Relaxed crystal structures

K2B2S3O13 (R32), relaxed in r2SCAN:
{"group": "R32", "cell": {"a": 8.069, "c": 15.408}, "sites": [["K", "6c", 0, 0, 0.3478], ["B", "6c", 0, 0, 0.0884], ["S", "9e", 0.6051, 0, 0.5], ["O", "3a", 0, 0, 0], ["O", "18f", 0.8819, 0.8035, 0.1261], ["O", "18f", 0.0797, 0.7579, 0.2342]]}

K2B2S3O13 (C2), relaxed in r2SCAN:
{"group": "C2", "cell": {"a": 11.066, "b": 7.488, "c": 6.917, "beta": 109.51}, "sites": [["K", "4c", 0.1431, 0, 0.878], ["B", "4c", 0.0824, 0.4287, 0.4052], ["S", "2a", 0, 0.5349, 0], ["S", "4c", 0.2059, 0.1244, 0.3848], ["O", "2b", 0, 0.4948, 0.5], ["O", "4c", 0.0215, 0.399, 0.1761], ["O", "4c", 0.1136, 0.6367, 0.0217], ["O", "4c", 0.119, 0.9849, 0.278], ["O", "4c", 0.1338, 0.2478, 0.4889], ["O", "4c", 0.1937, 0.5504, 0.4238], ["O", "4c", 0.2367, 0.7235, 0.7393]]}

Rb2B2S3O13 (C2), relaxed in r2SCAN:
{"group": "C2", "cell": {"a": 11.323, "b": 7.43, "c": 6.944, "beta": 108.83}, "sites": [["Rb", "4c", 0.1347, 0, 0.8661], ["B", "4c", 0.0825, 0.4046, 0.4045], ["S", "2a", 0, 0.5078, 0], ["S", "4c", 0.213, 0.1029, 0.3907], ["O", "2b", 0, 0.4652, 0.5], ["O", "4c", 0.0247, 0.3705, 0.1767], ["O", "4c", 0.1097, 0.6099, 0.0131], ["O", "4c", 0.1328, 0.9565, 0.2914], ["O", "4c", 0.1382, 0.2254, 0.4907], ["O", "4c", 0.1866, 0.5356, 0.4189], ["O", "4c", 0.2342, 0.7052, 0.7362]]}

K2B2S3O13 (P1), relaxed in r2SCAN:
{"group": "P1", "cell": {"a": 7.134, "b": 7.113, "c": 6.374, "alpha": 89.71, "beta": 90.55, "gamma": 105.99}, "sites": [["K", "1a", 0.405, 0.445, 0.99], ["K", "1a", 0.7851, 0.3669, 0.4816], ["B", "1a", 0.031, 0.9873, 0.7954], ["B", "1a", 0.9832, 0.0562, 0.144], ["S", "1a", 0.2164, 0.2045, 0.4821], ["S", "1a", 0.9708, 0.6854, 0.0652], ["S", "1a", 0.6798, 0.0254, 0.8844], ["O", "1a", 0.1099, 0.0974, 0.9729], ["O", "1a", 0.1606, 0.0159, 0.6126], ["O", "1a", 0.0447, 0.1853, 0.3262], ["O", "1a", 0.3906, 0.2093, 0.3691], ["O", "1a", 0.2165, 0.3711, 0.6082], ["O", "1a", 0.9766, 0.7702, 0.8411], ["O", "1a", 0.7881, 0.0919, 0.0931], ["O", "1a", 0.8456, 0.0358, 0.7243], ["O", "1a", 0.9469, 0.8478, 0.2135], ["O", "1a", 0.1485, 0.6379, 0.1144], ["O", "1a", 0.5853, 0.1705, 0.82], ["O", "1a", 0.796, 0.5259, 0.0819], ["O", "1a", 0.5617, 0.8281, 0.9024]]}

K2B2S3O13 (C2), relaxed in r2SCAN:
{"group": "C2", "cell": {"a": 10.638, "b": 8.101, "c": 6.87, "beta": 116.54}, "sites": [["K", "4c", 0.3393, 0.985, 0.6633], ["B", "4c", 0.0819, 0.9894, 0.9081], ["S", "2b", 0, 0.1378, 0.5], ["S", "4c", 0.3071, 0.1964, 0.1443], ["O", "2a", 0, 0.9265, 0], ["O", "4c", 0.9884, 0.0206, 0.6666], ["O", "4c", 0.1523, 0.1505, 0.0046], ["O", "4c", 0.198, 0.8761, 0.9281], ["O", "4c", 0.1288, 0.2312, 0.5957], ["O", "4c", 0.4006, 0.1005, 0.091], ["O", "4c", 0.3329, 0.1967, 0.3687]]}

K2B2S3O13 (P1), relaxed in r2SCAN:
{"group": "P1", "cell": {"a": 7.165, "b": 6.417, "c": 7.621, "alpha": 109.8, "beta": 102.6, "gamma": 108.38}, "sites": [["K", "1a", 0.585, 0.585, 0.17], ["K", "1a", 0.211, 0.2192, 0.5346], ["B", "1a", 0.9881, 0.823, -0.0069], ["B", "1a", 0.7722, 0.066, 0.0448], ["S", "1a", 0.7519, 0.8295, 0.6672], ["S", "1a", 0.0421, 0.5299, 0.16], ["S", "1a", 0.3506, 0.9168, 0.9285], ["O", "1a", 0.9044, 0.964, 0.1083], ["O", "1a", 0.9141, 0.7666, 0.7785], ["O", "1a", 0.7256, 0.0223, 0.8321], ["O", "1a", 0.8389, 0.9423, 0.5523], ["O", "1a", 0.5574, 0.6122, 0.5519], ["O", "1a", 0.178, 0.4254, 0.0929], ["O", "1a", 0.9206, 0.5775, -0.005], ["O", "1a", 0.8569, 0.3356, 0.17], ["O", "1a", 0.1324, 0.7416, 0.3487], ["O", "1a", 0.2269, 0.9432, 0.0716], ["O", "1a", 0.5663, 0.9724, 0.0776], ["O", "1a", 0.374, 0.106, 0.863], ["O", "1a", 0.2639, 0.6689, 0.7798]]}
